Relaxed structures: Pnma MoO3(100) on Fd-3m Ge(110)

3 cells of MoO3(100) on 2 of Ge(110), with [001] along [1-10]; the film is strained by +2.5% and +2.3% in the plane and −2.1% along its normal. The learned potential PET-MAD placed the film on the substrate, for up to three pairs of terminations. DFT then relaxed up to 6 Å on each side of the interface, with the rest of the substrate held and the rest of the film rigid, and the same atoms of each slab alone.

The interface (44 Ge, 4 H, 18 Mo and 54 O atoms), relaxed in r2SCAN+rVV10:
120
Lattice="4.0008 0 0 0 11.316 0 0 0 56" pbc="T T F"
H 0.011 1.942 6.977
H 2.002 5.136 6.973
H 0.011 7.6 6.977
H 2.002 10.794 6.973
Ge 0.004 2.852 8.219
Ge 2.004 4.229 8.219
Ge 0.004 8.509 8.219
Ge 2.004 9.887 8.219
Ge 2.004 0.001 10.191
Ge 0.004 1.418 10.19
Ge 2.004 5.659 10.191
Ge 0.004 7.076 10.19
Ge 0.002 2.829 12.193
Ge 2.003 4.246 12.192
Ge 0.002 8.487 12.193
Ge 2.003 9.904 12.192
Ge 2 0 14.193
Ge 0 1.414 14.193
Ge 2 5.658 14.193
Ge 0 7.073 14.193
Ge 0 2.829 16.194
Ge 2 4.244 16.194
Ge 0 8.487 16.194
Ge 2 9.902 16.194
Ge 2 0 18.194
Ge 0 1.414 18.194
Ge 2 5.658 18.194
Ge 0 7.073 18.194
Ge 0 2.829 20.195
Ge 2 4.244 20.195
Ge 0 8.487 20.195
Ge 2 9.902 20.195
Ge 2 0 22.195
Ge 0 1.414 22.195
Ge 2 5.658 22.195
Ge 0 7.073 22.195
Ge 3.98 2.874 24.179
Ge 1.976 4.282 24.226
Ge 0.012 8.429 24.231
Ge 2.017 9.849 24.155
Ge 0.037 1.325 26.045
Ge 2.011 11.246 26.135
Ge 1.972 5.666 26.285
Ge 3.964 7.112 26.337
Ge 3.807 8.921 28.027
Ge 0.136 2.55 28.18
Ge 2.219 4.033 28.155
Ge 1.817 10.316 28.365
O 3.662 1.459 29.554
O 3.007 4.956 29.597
O 3.579 8.106 29.689
O 1.521 1.112 31.402
Mo 3.268 1.112 31.353
Mo 2.976 4.896 31.41
Mo 3.233 8.638 31.383
O 3.435 10.514 31.366
O 1.253 4.878 31.507
O 1.483 8.628 31.478
O 3.378 3.085 31.827
O 3.36 6.664 31.937
O 3.545 1.086 33.423
O 3.55 8.663 33.489
O 3.495 4.853 33.605
O 1.538 2.959 33.896
O 1.545 6.752 33.919
O 1.535 10.545 33.856
Mo 3.802 2.991 34.069
Mo 3.811 6.745 34.075
Mo 3.764 10.53 34.077
O 3.595 2.983 35.73
O 3.595 6.755 35.73
O 3.595 10.527 35.73
O 1.592 1.096 36.299
O 1.592 4.868 36.299
O 1.592 8.64 36.299
Mo 1.805 1.104 37.961
Mo 1.805 4.876 37.961
Mo 1.805 8.648 37.961
O 3.527 1.15 38.148
O 3.527 4.922 38.148
O 3.527 8.694 38.148
O 1.491 3.007 38.453
O 1.491 6.78 38.453
O 1.491 10.552 38.453
O 1.44 1.122 40.234
O 1.44 4.894 40.234
O 1.44 8.666 40.234
O 3.404 2.985 40.545
O 3.404 6.757 40.545
O 3.404 10.529 40.545
Mo 1.126 3.015 40.727
Mo 1.126 6.787 40.727
Mo 1.126 10.559 40.727
O 1.337 3.019 42.389
O 1.337 6.791 42.389
O 1.337 10.563 42.389
O 3.334 1.136 42.963
O 3.334 4.908 42.963
O 3.334 8.68 42.963
Mo 3.121 1.137 44.623
Mo 3.121 4.909 44.623
Mo 3.121 8.681 44.623
O 1.398 1.133 44.81
O 1.398 4.905 44.81
O 1.398 8.677 44.81
O 3.428 3.019 45.112
O 3.428 6.791 45.112
O 3.428 10.563 45.112
O 3.489 1.133 46.896
O 3.489 4.905 46.896
O 3.489 8.677 46.896
O 1.528 3.016 47.224
O 1.528 6.788 47.224
O 1.528 10.56 47.224
Mo 3.801 3.015 47.395
Mo 3.801 6.787 47.395
Mo 3.801 10.559 47.395
O 3.573 3.019 49.045
O 3.573 6.791 49.045
O 3.573 10.563 49.045

The strained slab of Pnma MoO3(100) alone (18 Mo and 54 O atoms), relaxed in r2SCAN+rVV10:
72
Lattice="4.0008 0 0 0 11.316 0 0 0 33.6" pbc="T T F"
O 3.319 1.068 7.177
O 3.32 4.84 7.177
O 3.319 8.612 7.177
Mo 3.096 1.067 8.828
Mo 3.096 4.839 8.828
Mo 3.096 8.611 8.828
O 1.369 1.069 9.003
O 1.369 4.841 9.004
O 1.369 8.613 9.004
O 3.409 2.956 9.321
O 3.409 6.728 9.321
O 3.409 10.5 9.321
O 3.495 1.067 11.095
O 3.495 4.839 11.095
O 3.495 8.611 11.096
O 1.528 2.953 11.405
O 1.528 6.725 11.405
O 1.528 10.497 11.405
Mo 3.807 2.952 11.584
Mo 3.807 6.724 11.584
Mo 3.807 10.496 11.584
O 3.584 2.954 13.241
O 3.584 6.726 13.241
O 3.584 10.498 13.241
O 1.582 1.067 13.809
O 1.582 4.839 13.809
O 1.582 8.611 13.809
Mo 1.795 1.074 15.472
Mo 1.795 4.846 15.472
Mo 1.795 8.618 15.472
O 3.517 1.121 15.658
O 3.517 4.893 15.658
O 3.517 8.665 15.658
O 1.481 2.978 15.964
O 1.481 6.75 15.964
O 1.481 10.522 15.964
O 1.431 1.093 17.744
O 1.431 4.865 17.744
O 1.431 8.637 17.744
O 3.394 2.956 18.055
O 3.394 6.728 18.055
O 3.394 10.5 18.055
Mo 1.116 2.985 18.237
Mo 1.116 6.757 18.237
Mo 1.116 10.529 18.237
O 1.327 2.99 19.9
O 1.327 6.762 19.9
O 1.327 10.534 19.9
O 3.324 1.106 20.473
O 3.324 4.878 20.473
O 3.324 8.65 20.473
Mo 3.111 1.107 22.134
Mo 3.111 4.879 22.134
Mo 3.111 8.651 22.134
O 1.388 1.104 22.32
O 1.388 4.876 22.32
O 1.388 8.648 22.32
O 3.418 2.99 22.622
O 3.418 6.762 22.622
O 3.418 10.534 22.622
O 3.479 1.103 24.406
O 3.479 4.875 24.406
O 3.479 8.647 24.406
O 1.518 2.987 24.735
O 1.518 6.759 24.735
O 1.518 10.531 24.735
Mo 3.791 2.985 24.905
Mo 3.791 6.757 24.905
Mo 3.791 10.529 24.905
O 3.563 2.99 26.556
O 3.563 6.762 26.556
O 3.563 10.534 26.556
